Relaxed structures from a DFT study of Pb on S's site in free-standing monolayer 2H-MoS2

They can include metastable forms and reference structures, such as a clean host or a free molecule. Learned potentials proposed many of the starting structures, and made any amorphous part.

A slab (Mo36PbS71, charge +2), relaxed in r2SCAN+rVV10:
108
Lattice="19.0338 0 0 -9.5169 16.4837 0 0 0 19" pbc="T T F"
S 0.002 1.835 7.347
S 3.182 1.857 7.427
S 15.847 1.854 7.426
S -1.61 4.574 7.424
S 1.614 4.573 7.426
S -7.942 15.545 7.421
S 7.939 15.541 7.422
S 6.344 1.844 7.504
S 9.515 1.839 7.515
S 12.686 1.845 7.503
S 4.769 4.584 7.504
S 7.933 4.583 7.52
S 11.097 4.583 7.519
S 14.261 4.583 7.501
S -3.184 7.319 7.5
S 0.001 7.328 7.481
S 3.184 7.319 7.503
S 6.35 7.324 7.52
S 9.515 7.324 7.525
S 12.681 7.325 7.518
S -4.767 10.068 7.512
S -1.591 10.07 7.501
S 1.59 10.07 7.502
S 4.765 10.067 7.515
S 7.932 10.065 7.52
S 11.099 10.066 7.518
S -6.357 12.812 7.501
S -3.177 12.817 7.501
S -0.001 12.82 7.503
S 3.176 12.816 7.502
S 6.356 12.809 7.503
S 9.515 12.804 7.501
S -4.755 15.567 7.482
S -1.586 15.572 7.502
S 1.584 15.572 7.502
S 4.751 15.564 7.481
Mo -0.001 0.048 8.91
Mo -1.544 2.719 8.921
Mo 1.544 2.722 8.928
Mo 3.135 0.023 8.994
Mo 15.893 0.019 8.992
Mo 0.001 5.449 8.994
Mo 3.165 5.475 9.049
Mo 15.868 5.473 9.045
Mo -1.588 8.228 9.048
Mo -4.772 13.741 9.049
Mo 7.944 13.747 9.049
Mo 11.088 13.75 9.046
Mo 6.335 0.007 9.051
Mo 9.516 0.003 9.064
Mo 12.697 0.007 9.051
Mo 7.925 2.75 9.073
Mo 11.106 2.75 9.073
Mo 4.738 2.75 9.051
Mo 14.293 2.751 9.05
Mo 6.344 5.493 9.076
Mo 9.516 5.494 9.083
Mo 12.687 5.494 9.074
Mo 1.588 8.229 9.05
Mo 4.758 8.234 9.073
Mo 7.931 8.239 9.083
Mo 11.101 8.24 9.081
Mo 14.274 8.234 9.069
Mo -3.177 10.986 9.061
Mo -0.001 10.983 9.057
Mo 3.175 10.986 9.063
Mo 6.349 10.989 9.073
Mo 9.516 10.986 9.075
Mo 12.683 10.99 9.07
Mo -1.591 13.738 9.057
Mo 1.59 13.738 9.057
Mo 4.769 13.74 9.05
S 15.96 1.821 10.55
S -1.534 4.494 10.546
S 1.531 4.495 10.548
S -7.976 15.658 10.546
S 7.97 15.658 10.546
S 3.071 1.823 10.551
S 6.322 1.829 10.614
S 9.516 1.828 10.627
S 12.709 1.83 10.613
S 4.745 4.571 10.615
S 7.926 4.575 10.637
S 11.106 4.575 10.636
S 14.287 4.574 10.612
S -3.161 7.305 10.61
S -0.001 7.28 10.581
S 3.159 7.306 10.613
S 6.339 7.323 10.637
S 9.517 7.325 10.641
S 12.693 7.324 10.634
S -4.758 10.072 10.624
S -1.585 10.061 10.611
S 1.583 10.061 10.612
S 4.755 10.072 10.627
S 7.929 10.075 10.636
S 11.104 10.076 10.635
S -6.357 12.839 10.61
S -3.182 12.827 10.611
S -0.001 12.819 10.612
S 3.18 12.826 10.612
S 6.354 12.837 10.612
S 9.518 12.83 10.612
S -4.797 15.589 10.581
S -1.597 15.57 10.613
S 1.595 15.571 10.613
S 4.793 15.588 10.582
Pb -0.078 1.667 11.653

A slab (Mo36PbS71, charge +2, net moment 2 μB), relaxed in r2SCAN+rVV10:
108
Lattice="19.0338 0 0 -9.5169 16.4837 0 0 0 19" pbc="T T F"
S -0.011 1.826 7.412
S -1.605 4.603 7.443
S -7.922 15.54 7.443
S 6.339 1.845 7.528
S 9.514 1.84 7.536
S 12.69 1.843 7.524
S 15.85 1.839 7.463
S 3.171 1.851 7.468
S 1.601 4.566 7.471
S 4.757 4.579 7.535
S 7.925 4.581 7.544
S 11.095 4.581 7.536
S 14.263 4.583 7.512
S -3.182 7.333 7.506
S 0.006 7.335 7.499
S 3.181 7.312 7.531
S 6.344 7.321 7.545
S 9.51 7.323 7.542
S 12.681 7.327 7.526
S -4.762 10.072 7.518
S -1.583 10.077 7.513
S 1.598 10.073 7.524
S 4.766 10.067 7.54
S 7.929 10.067 7.539
S 11.098 10.068 7.528
S -6.344 12.809 7.507
S -3.167 12.82 7.512
S 0.009 12.824 7.522
S 3.183 12.82 7.529
S 6.358 12.817 7.528
S 9.514 12.809 7.516
S -4.746 15.567 7.497
S -1.58 15.576 7.521
S 1.592 15.575 7.527
S 4.762 15.569 7.515
S 7.936 15.557 7.468
Mo 0.048 0.018 8.959
Mo 3.151 0.004 9.021
Mo 15.89 0.018 9.036
Mo 1.528 2.706 8.977
Mo -1.557 2.777 8.955
Mo -3.172 5.494 9.05
Mo -0.008 5.472 9.023
Mo 6.339 0.004 9.069
Mo 9.52 0.004 9.082
Mo 12.702 0.009 9.075
Mo 4.734 2.745 9.078
Mo 7.923 2.749 9.093
Mo 11.106 2.751 9.089
Mo 14.293 2.756 9.062
Mo 3.158 5.471 9.08
Mo 6.337 5.49 9.1
Mo 9.514 5.494 9.097
Mo 12.688 5.497 9.081
Mo -4.758 8.241 9.073
Mo -1.587 8.238 9.058
Mo 1.587 8.233 9.071
Mo 4.756 8.233 9.096
Mo 7.929 8.24 9.099
Mo 11.101 8.241 9.088
Mo -6.345 10.99 9.074
Mo -3.172 10.989 9.068
Mo 0.004 10.987 9.072
Mo 3.178 10.989 9.085
Mo 6.35 10.991 9.093
Mo 9.519 10.988 9.085
Mo -7.93 13.739 9.052
Mo -4.761 13.737 9.058
Mo -1.585 13.74 9.07
Mo 1.594 13.74 9.079
Mo 4.774 13.742 9.077
Mo 7.949 13.75 9.068
S 3.077 1.808 10.584
S 6.322 1.825 10.633
S 9.518 1.831 10.641
S 12.714 1.838 10.629
S 15.953 1.844 10.578
S -1.556 4.546 10.582
S 1.517 4.499 10.583
S 4.739 4.566 10.641
S 11.109 4.58 10.644
S 14.289 4.581 10.618
S -3.165 7.317 10.615
S -0.004 7.298 10.601
S 3.155 7.307 10.635
S 9.519 7.327 10.65
S 12.696 7.328 10.636
S -4.755 10.075 10.625
S -1.585 10.066 10.618
S 1.584 10.066 10.629
S 4.758 10.074 10.644
S 7.935 10.078 10.647
S 11.109 10.078 10.637
S -6.346 12.832 10.616
S -3.177 12.824 10.618
S 0.001 12.821 10.625
S 3.183 12.828 10.633
S 6.363 12.841 10.633
S 9.528 12.833 10.623
S -7.939 15.613 10.584
S -4.782 15.578 10.599
S -1.593 15.569 10.626
S 1.598 15.574 10.631
S 4.792 15.588 10.612
S 7.991 15.651 10.579
S 7.926 4.574 10.652
S 6.339 7.323 10.654
Pb -0.091 1.792 11.588

A slab (Mo36PbS71, net moment 2 μB), relaxed in r2SCAN+rVV10:
108
Lattice="19.0338 0 0 -9.5169 16.4837 0 0 0 19" pbc="T T F"
S 0.002 1.831 7.504
S 3.189 1.829 7.514
S 15.847 1.829 7.51
S -1.591 4.594 7.509
S 1.593 4.593 7.513
S 0.001 7.333 7.544
S -7.92 15.555 7.515
S -4.752 15.564 7.548
S 4.753 15.563 7.544
S 7.924 15.556 7.513
S 6.347 1.834 7.555
S 9.516 1.833 7.559
S 12.686 1.834 7.551
S 4.762 4.58 7.555
S 7.931 4.579 7.562
S 11.102 4.579 7.559
S 14.273 4.581 7.55
S -3.176 7.328 7.55
S 3.178 7.326 7.553
S 6.346 7.326 7.562
S 9.517 7.326 7.563
S 12.688 7.326 7.559
S -4.76 10.073 7.559
S -1.587 10.075 7.553
S 1.589 10.075 7.553
S 4.761 10.072 7.559
S 7.932 10.072 7.561
S 11.103 10.073 7.561
S -6.346 12.817 7.555
S -3.172 12.819 7.555
S 0 12.82 7.554
S 3.173 12.818 7.553
S 6.347 12.817 7.553
S 9.518 12.817 7.555
S -1.584 15.568 7.555
S 1.584 15.568 7.553
Mo 0.001 0.007 9.03
Mo -1.581 2.745 9.027
Mo 1.582 2.744 9.03
Mo 3.166 0.005 9.086
Mo 6.345 0.001 9.108
Mo 9.518 -0.001 9.112
Mo 12.691 0 9.104
Mo 15.871 0.005 9.082
Mo 4.752 2.746 9.103
Mo 7.929 2.746 9.116
Mo 11.106 2.747 9.113
Mo 14.283 2.746 9.097
Mo -3.168 5.49 9.097
Mo 0 5.485 9.082
Mo 3.168 5.489 9.102
Mo 6.344 5.493 9.116
Mo 9.517 5.494 9.117
Mo 12.691 5.494 9.112
Mo -4.757 8.24 9.113
Mo -1.586 8.24 9.104
Mo 1.587 8.24 9.106
Mo 4.758 8.24 9.116
Mo 7.931 8.242 9.118
Mo 11.104 8.242 9.117
Mo -6.345 10.991 9.116
Mo -3.172 10.989 9.112
Mo 0.001 10.988 9.109
Mo 3.173 10.989 9.112
Mo 6.346 10.991 9.115
Mo 9.517 10.99 9.116
Mo -7.932 13.743 9.103
Mo -4.759 13.736 9.108
Mo -1.586 13.736 9.111
Mo 1.588 13.736 9.109
Mo 4.761 13.736 9.105
Mo 7.934 13.744 9.101
S 3.122 1.827 10.639
S 15.912 1.827 10.634
S -1.557 4.538 10.634
S 1.555 4.537 10.637
S 0 7.313 10.65
S -7.951 15.616 10.639
S 4.771 15.574 10.649
S 7.952 15.616 10.637
S 6.334 1.83 10.666
S 9.519 1.829 10.669
S 12.702 1.83 10.661
S 4.75 4.574 10.662
S 7.93 4.577 10.673
S 11.107 4.576 10.67
S 14.285 4.574 10.657
S -3.165 7.316 10.661
S 3.165 7.317 10.664
S 6.343 7.325 10.673
S 9.518 7.325 10.673
S 12.693 7.324 10.67
S -4.756 10.073 10.669
S -1.584 10.069 10.664
S 1.586 10.07 10.665
S 4.758 10.074 10.67
S 7.931 10.076 10.673
S 11.104 10.075 10.673
S -6.348 12.83 10.665
S -3.173 12.822 10.666
S 0.001 12.82 10.665
S 3.175 12.823 10.665
S 6.349 12.831 10.663
S 9.517 12.831 10.661
S -4.768 15.574 10.654
S -1.588 15.568 10.666
S 1.591 15.568 10.664
Pb -0.002 1.834 11.496

A slab (Mo36PbS71), relaxed in r2SCAN+rVV10:
108
Lattice="19.0338 0 0 -9.5169 16.4837 0 0 0 19" pbc="T T F"
S -0.016 1.844 7.492
S 3.2 1.836 7.494
S 6.355 1.835 7.545
S 12.672 1.833 7.543
S 15.824 1.83 7.508
S 1.579 4.55 7.543
S -1.603 4.61 7.51
S 14.252 4.593 7.535
S -3.182 7.339 7.545
S -6.344 12.813 7.547
S -3.159 12.81 7.544
S -7.923 15.546 7.497
S -4.729 15.551 7.52
S -1.57 15.561 7.543
S 7.954 15.591 7.543
S 9.513 1.833 7.553
S 4.75 4.582 7.57
S 7.92 4.586 7.568
S 11.086 4.587 7.557
S 0.005 7.323 7.556
S 3.173 7.304 7.583
S 6.337 7.329 7.586
S 9.503 7.336 7.575
S 12.674 7.339 7.558
S -4.762 10.076 7.555
S -1.578 10.07 7.555
S 1.599 10.063 7.574
S 4.766 10.07 7.59
S 7.926 10.081 7.586
S 11.091 10.081 7.569
S 0.015 12.811 7.557
S 3.187 12.814 7.573
S 6.365 12.832 7.583
S 9.511 12.829 7.572
S 1.592 15.562 7.554
S 4.762 15.565 7.554
Mo 0.103 0.058 9.035
Mo 1.595 2.631 9.034
Mo 17.411 2.763 9.024
Mo 12.691 0.004 9.105
Mo 15.861 0.035 9.09
Mo 4.757 2.733 9.101
Mo 7.929 2.745 9.112
Mo 11.096 2.75 9.108
Mo 14.26 2.758 9.084
Mo -0.028 5.475 9.092
Mo 3.155 5.46 9.126
Mo 6.336 5.489 9.133
Mo 9.508 5.498 9.123
Mo 12.676 5.503 9.106
Mo 15.845 5.501 9.085
Mo -1.588 8.237 9.107
Mo 1.583 8.228 9.127
Mo 4.752 8.233 9.144
Mo 7.925 8.246 9.14
Mo 11.096 8.25 9.124
Mo 14.27 8.247 9.11
Mo -6.344 10.994 9.115
Mo -3.168 10.986 9.107
Mo 0.005 10.983 9.118
Mo 3.177 10.987 9.135
Mo 6.35 11.001 9.145
Mo 9.517 11.001 9.134
Mo -7.92 13.749 9.103
Mo -4.748 13.731 9.092
Mo -1.578 13.731 9.103
Mo 1.594 13.735 9.117
Mo 4.769 13.747 9.126
Mo 7.952 13.771 9.127
Mo -6.331 16.478 9.058
Mo -3.162 16.479 9.091
Mo 0.005 16.482 9.106
S 3.152 1.78 10.644
S 15.874 1.854 10.637
S 1.521 4.458 10.625
S -1.599 4.551 10.637
S 14.268 4.583 10.646
S -7.896 15.619 10.644
S -4.753 15.566 10.634
S 8 15.688 10.624
S 6.341 1.817 10.657
S 9.516 1.827 10.665
S 12.692 1.838 10.656
S 4.745 4.553 10.675
S 7.927 4.57 10.679
S 11.1 4.579 10.668
S -3.176 7.32 10.658
S -0.011 7.301 10.662
S 3.154 7.296 10.687
S 6.339 7.319 10.696
S 9.516 7.327 10.685
S 12.688 7.329 10.669
S -4.755 10.077 10.667
S -1.587 10.066 10.667
S 1.583 10.065 10.682
S 4.758 10.074 10.696
S 7.935 10.083 10.696
S 11.109 10.083 10.681
S -6.334 12.834 10.659
S -3.168 12.821 10.656
S 0.002 12.82 10.668
S 3.178 12.828 10.681
S 9.532 12.848 10.677
S 6.361 12.853 10.687
S -1.583 15.564 10.655
S 1.592 15.572 10.665
S 4.774 15.59 10.66
Pb -0.118 1.899 11.508

A slab (Mo36PbS71, charge +1, net moment 1 μB), relaxed in r2SCAN+rVV10:
108
Lattice="19.0338 0 0 -9.5169 16.4837 0 0 0 19" pbc="T T F"
S -0.009 1.823 7.429
S 3.169 1.85 7.493
S 12.691 1.843 7.547
S 15.855 1.841 7.487
S -1.607 4.601 7.461
S 1.603 4.57 7.486
S 14.263 4.581 7.535
S -3.182 7.333 7.525
S 0.005 7.339 7.515
S 3.182 7.315 7.547
S 12.681 7.323 7.545
S -4.76 10.071 7.535
S -1.584 10.079 7.53
S 1.596 10.076 7.539
S 11.1 10.063 7.544
S -6.341 12.806 7.524
S -3.166 12.821 7.531
S 0.007 12.826 7.54
S 3.18 12.821 7.545
S 6.352 12.813 7.541
S 9.515 12.804 7.529
S -7.917 15.536 7.461
S -4.747 15.567 7.521
S -1.581 15.577 7.544
S 1.59 15.576 7.548
S 4.76 15.569 7.534
S 7.93 15.55 7.48
S 6.337 1.845 7.553
S 9.514 1.84 7.56
S 4.759 4.577 7.556
S 7.926 4.579 7.565
S 11.096 4.579 7.557
S 6.344 7.318 7.562
S 9.511 7.319 7.559
S 4.764 10.066 7.554
S 7.928 10.063 7.553
Mo 0.039 0.005 8.972
Mo 3.148 0.002 9.045
Mo 1.518 2.723 8.996
Mo -1.543 2.78 8.978
Mo -0.008 5.475 9.041
Mo 6.338 0.004 9.094
Mo 9.519 0.004 9.107
Mo 12.701 0.007 9.098
Mo 15.893 0.014 9.055
Mo 4.731 2.746 9.103
Mo 7.923 2.748 9.118
Mo 11.108 2.75 9.114
Mo 14.296 2.755 9.088
Mo -3.169 5.494 9.072
Mo 3.158 5.475 9.099
Mo 6.338 5.49 9.122
Mo 9.514 5.492 9.12
Mo 12.689 5.496 9.105
Mo -4.759 8.241 9.093
Mo -1.587 8.24 9.078
Mo 1.587 8.236 9.089
Mo 4.756 8.234 9.113
Mo 7.929 8.238 9.117
Mo 11.102 8.239 9.108
Mo -6.345 10.987 9.093
Mo -3.172 10.989 9.088
Mo 0.003 10.989 9.091
Mo 3.177 10.989 9.103
Mo 6.349 10.989 9.108
Mo 9.518 10.984 9.1
Mo -7.93 13.734 9.069
Mo -4.762 13.736 9.08
Mo -1.585 13.739 9.093
Mo 1.593 13.74 9.1
Mo 4.771 13.741 9.095
Mo 7.946 13.743 9.081
S 3.066 1.811 10.604
S 15.965 1.841 10.598
S -1.551 4.55 10.604
S 1.518 4.513 10.606
S 14.291 4.582 10.644
S -3.164 7.319 10.638
S -0.004 7.302 10.62
S -4.755 10.074 10.648
S -1.585 10.068 10.641
S 1.584 10.068 10.649
S -6.348 12.828 10.637
S -3.177 12.823 10.643
S 0.001 12.82 10.649
S 9.526 12.828 10.639
S -7.945 15.605 10.602
S -4.784 15.576 10.624
S 4.792 15.585 10.634
S 7.987 15.636 10.597
S 6.32 1.825 10.66
S 9.518 1.83 10.669
S 12.715 1.835 10.655
S 4.738 4.569 10.664
S 7.926 4.575 10.678
S 11.109 4.579 10.67
S 3.156 7.311 10.655
S 6.339 7.324 10.675
S 9.519 7.327 10.672
S 12.696 7.328 10.659
S 4.758 10.074 10.664
S 7.934 10.076 10.666
S 11.108 10.076 10.658
S 3.183 12.827 10.655
S 6.361 12.836 10.65
S -1.593 15.568 10.654
S 1.598 15.572 10.657
Pb -0.068 1.764 11.571

A slab (Mo36PbS71, charge +1, net moment 3 μB), relaxed in r2SCAN+rVV10:
108
Lattice="19.0338 0 0 -9.5169 16.4837 0 0 0 19" pbc="T T F"
S 0 1.831 7.496
S 3.194 1.828 7.503
S 6.352 1.835 7.547
S 12.683 1.835 7.547
S 15.841 1.828 7.502
S -1.594 4.598 7.502
S 1.595 4.598 7.503
S 4.765 4.582 7.547
S 14.27 4.582 7.547
S -3.178 7.33 7.547
S 0 7.339 7.538
S 3.179 7.33 7.547
S -1.587 10.077 7.549
S 1.588 10.077 7.55
S -6.344 12.813 7.547
S -3.17 12.817 7.55
S 3.17 12.817 7.55
S 6.345 12.813 7.547
S 9.517 12.813 7.547
S -7.917 15.55 7.503
S -4.747 15.561 7.538
S -1.582 15.567 7.55
S 1.582 15.567 7.55
S 4.747 15.561 7.538
S 7.918 15.55 7.503
S 9.517 1.833 7.556
S 7.933 4.58 7.558
S 11.101 4.58 7.558
S 6.347 7.327 7.558
S 9.517 7.326 7.561
S 12.687 7.327 7.558
S -4.76 10.072 7.556
S 4.761 10.072 7.556
S 7.931 10.071 7.558
S 11.103 10.071 7.558
S 0 12.82 7.551
Mo 0 0.003 9.01
Mo -1.583 2.745 9.01
Mo 1.584 2.745 9.01
Mo 3.166 0.003 9.07
Mo 6.346 0 9.099
Mo 9.517 -0.001 9.107
Mo 12.689 0 9.099
Mo 15.868 0.003 9.069
Mo 4.753 2.746 9.091
Mo 7.93 2.747 9.11
Mo 11.105 2.747 9.11
Mo 14.281 2.746 9.091
Mo -3.168 5.49 9.09
Mo 0 5.487 9.069
Mo 3.169 5.49 9.091
Mo 6.345 5.494 9.11
Mo 9.517 5.494 9.115
Mo 12.69 5.494 9.109
Mo -4.757 8.241 9.11
Mo -1.587 8.241 9.098
Mo 1.588 8.241 9.099
Mo 4.758 8.241 9.11
Mo 7.931 8.242 9.115
Mo 11.104 8.242 9.115
Mo -6.345 10.99 9.11
Mo -3.172 10.989 9.107
Mo 0 10.989 9.105
Mo 3.172 10.989 9.107
Mo 6.346 10.99 9.11
Mo 9.517 10.989 9.11
Mo -7.932 13.741 9.091
Mo -4.759 13.735 9.099
Mo -1.586 13.736 9.105
Mo 1.587 13.736 9.105
Mo 4.759 13.735 9.099
Mo 7.933 13.741 9.091
S 3.119 1.826 10.621
S 15.916 1.826 10.62
S -1.554 4.534 10.62
S 1.555 4.534 10.62
S 4.749 4.573 10.65
S 14.286 4.573 10.649
S 0 7.311 10.638
S 9.517 12.832 10.65
S -7.953 15.617 10.621
S -4.771 15.575 10.639
S 4.771 15.575 10.638
S 7.954 15.617 10.62
S 6.333 1.83 10.654
S 9.517 1.829 10.663
S 12.702 1.83 10.654
S 7.928 4.577 10.666
S 11.106 4.577 10.666
S -3.165 7.315 10.654
S 3.165 7.316 10.654
S 6.342 7.324 10.666
S 9.517 7.326 10.67
S 12.693 7.324 10.666
S -4.756 10.074 10.663
S -1.585 10.069 10.658
S 1.585 10.069 10.658
S 4.757 10.074 10.663
S 7.931 10.076 10.666
S 11.104 10.076 10.666
S -6.349 12.832 10.654
S -3.174 12.823 10.658
S 0 12.82 10.659
S 3.175 12.823 10.658
S 6.35 12.832 10.654
S -1.589 15.568 10.658
S 1.59 15.568 10.658
Pb 0.001 1.832 11.504

A slab (Mo36PbS71, charge +2), relaxed in HSE06:
108
Lattice="18.902 0 0 -9.451 16.3696 0 0 0 19" pbc="T T F"
S 0.006 1.824 7.333
S 3.155 1.849 7.403
S 15.743 1.845 7.399
S -1.595 4.54 7.398
S 1.603 4.535 7.401
S 0.002 7.275 7.444
S -7.888 15.444 7.399
S 7.892 15.438 7.398
S -4.724 15.463 7.447
S 4.723 15.46 7.444
S 6.301 1.833 7.464
S 9.452 1.829 7.472
S 12.604 1.836 7.465
S 4.737 4.552 7.465
S 7.88 4.553 7.477
S 11.025 4.553 7.478
S 14.168 4.552 7.467
S -3.159 7.268 7.463
S 3.163 7.269 7.461
S 6.309 7.275 7.476
S 9.453 7.276 7.482
S 12.598 7.276 7.478
S -4.732 10 7.473
S -1.579 10.001 7.459
S 1.581 10.002 7.457
S 4.735 9.999 7.469
S 7.882 9.999 7.477
S 11.025 10 7.478
S -6.312 12.728 7.466
S -3.155 12.731 7.46
S 0 12.733 7.458
S 3.157 12.73 7.457
S 6.317 12.725 7.464
S 9.453 12.722 7.468
S -1.575 15.467 7.46
S 1.575 15.468 7.458
Mo -0.001 0.05 8.886
Mo -1.532 2.7 8.892
Mo 1.537 2.706 8.907
Mo 3.117 0.025 8.96
Mo 6.293 0.009 9.004
Mo 9.452 0.005 9.012
Mo 12.611 0.009 9.002
Mo 15.785 0.02 8.954
Mo 4.709 2.734 9.007
Mo 7.872 2.733 9.022
Mo 11.031 2.733 9.023
Mo 14.195 2.735 9.009
Mo -3.141 5.438 9.005
Mo 0.004 5.415 8.956
Mo 3.147 5.44 9.004
Mo 6.302 5.457 9.025
Mo 9.452 5.458 9.031
Mo 12.603 5.458 9.027
Mo -4.724 8.18 9.022
Mo -1.574 8.173 9.001
Mo 1.579 8.174 9
Mo 4.728 8.18 9.019
Mo 7.878 8.185 9.03
Mo 11.028 8.185 9.031
Mo -6.304 10.917 9.024
Mo -3.152 10.912 9.012
Mo 0.002 10.909 9.004
Mo 3.155 10.912 9.009
Mo 6.307 10.915 9.021
Mo 9.453 10.913 9.028
Mo -4.736 13.648 9.005
Mo -1.578 13.645 9.006
Mo 1.581 13.645 9.004
Mo 4.738 13.646 9.001
Mo 7.892 13.652 9.008
Mo 11.013 13.658 9.008
S 3.065 1.816 10.509
S 15.843 1.806 10.511
S -1.52 4.471 10.503
S 1.531 4.477 10.505
S 0.004 7.237 10.528
S -7.915 15.549 10.507
S -4.756 15.483 10.531
S 4.756 15.478 10.527
S 7.909 15.544 10.508
S 6.284 1.819 10.559
S 9.451 1.818 10.567
S 12.618 1.818 10.558
S 4.718 4.545 10.562
S 7.874 4.546 10.577
S 11.029 4.546 10.578
S 14.187 4.546 10.563
S -3.137 7.26 10.557
S 3.142 7.262 10.556
S 6.298 7.275 10.575
S 9.452 7.276 10.581
S 12.607 7.276 10.578
S -4.721 10.005 10.568
S -1.571 9.995 10.553
S 1.575 9.995 10.551
S 4.724 10.004 10.565
S 7.875 10.006 10.577
S 11.03 10.006 10.578
S -3.155 12.74 10.554
S 0.002 12.733 10.55
S 3.158 12.738 10.551
S 6.308 12.746 10.557
S 9.454 12.739 10.564
S -6.308 12.75 10.56
S -1.582 15.464 10.554
S 1.584 15.463 10.553
Pb -0.226 1.605 11.667

A slab (Mo36PbS71, net moment 2 μB), relaxed in HSE06:
108
Lattice="18.902 0 0 -9.451 16.3696 0 0 0 19" pbc="T T F"
S 0 1.819 7.503
S 3.169 1.817 7.515
S 15.734 1.817 7.514
S -1.582 4.564 7.514
S 1.583 4.564 7.515
S 0 7.284 7.549
S -7.865 15.446 7.516
S 7.866 15.445 7.515
S 4.719 15.456 7.549
S 6.305 1.823 7.559
S 9.451 1.821 7.566
S 12.597 1.822 7.558
S 4.73 4.55 7.559
S 7.877 4.549 7.569
S 11.025 4.549 7.568
S 14.172 4.55 7.558
S -3.156 7.278 7.558
S 3.156 7.277 7.558
S 6.303 7.276 7.568
S 9.451 7.275 7.572
S 12.599 7.276 7.568
S -4.728 10.003 7.566
S -1.577 10.006 7.559
S 1.577 10.006 7.559
S 4.728 10.002 7.566
S 7.877 10.002 7.568
S 11.026 10.002 7.569
S -6.301 12.726 7.559
S -3.149 12.73 7.56
S 0 12.732 7.56
S 3.149 12.729 7.559
S 6.302 12.727 7.558
S 9.451 12.727 7.559
S -4.718 15.456 7.551
S -1.572 15.46 7.56
S 1.572 15.46 7.559
Mo 0 0.003 9.022
Mo -1.572 2.727 9.022
Mo 1.573 2.727 9.022
Mo 3.143 0.005 9.079
Mo 6.3 0.001 9.103
Mo 9.451 0 9.11
Mo 12.602 0.001 9.102
Mo 15.76 0.005 9.078
Mo 4.72 2.728 9.097
Mo 7.874 2.728 9.114
Mo 11.028 2.728 9.113
Mo 14.182 2.727 9.096
Mo 0 5.448 9.077
Mo -3.147 5.452 9.096
Mo 3.147 5.452 9.097
Mo 6.3 5.456 9.114
Mo 9.451 5.456 9.118
Mo 12.602 5.456 9.113
Mo -4.724 8.183 9.113
Mo -1.576 8.184 9.102
Mo 1.576 8.184 9.102
Mo 4.725 8.184 9.113
Mo 7.876 8.185 9.118
Mo 11.027 8.185 9.118
Mo -6.301 10.914 9.114
Mo -3.15 10.913 9.11
Mo 0 10.913 9.107
Mo 3.151 10.913 9.109
Mo 6.302 10.915 9.113
Mo 9.451 10.914 9.114
Mo -7.878 13.647 9.097
Mo -4.726 13.641 9.103
Mo -1.575 13.642 9.108
Mo 1.576 13.642 9.107
Mo 4.727 13.641 9.102
Mo 7.878 13.647 9.097
S 3.103 1.814 10.625
S 15.799 1.814 10.623
S -1.547 4.509 10.623
S 1.547 4.509 10.624
S 4.716 4.542 10.649
S 14.186 4.542 10.648
S 0 7.263 10.638
S 9.451 12.742 10.649
S -7.895 15.504 10.625
S -4.736 15.467 10.639
S 4.737 15.467 10.638
S 7.895 15.504 10.624
S 6.289 1.817 10.653
S 9.451 1.817 10.66
S 12.613 1.817 10.652
S 7.873 4.545 10.664
S 11.029 4.545 10.663
S -3.143 7.266 10.652
S 3.143 7.267 10.652
S 6.297 7.274 10.663
S 9.451 7.275 10.666
S 12.605 7.274 10.663
S -4.723 10.004 10.66
S -1.574 10 10.654
S 1.574 10 10.654
S 4.724 10.005 10.66
S 7.875 10.007 10.664
S 11.027 10.007 10.664
S -6.305 12.742 10.653
S -3.152 12.734 10.655
S 0.001 12.732 10.655
S 3.153 12.735 10.654
S 6.305 12.743 10.652
S -1.578 15.461 10.655
S 1.579 15.461 10.654
Pb 0 1.82 11.497
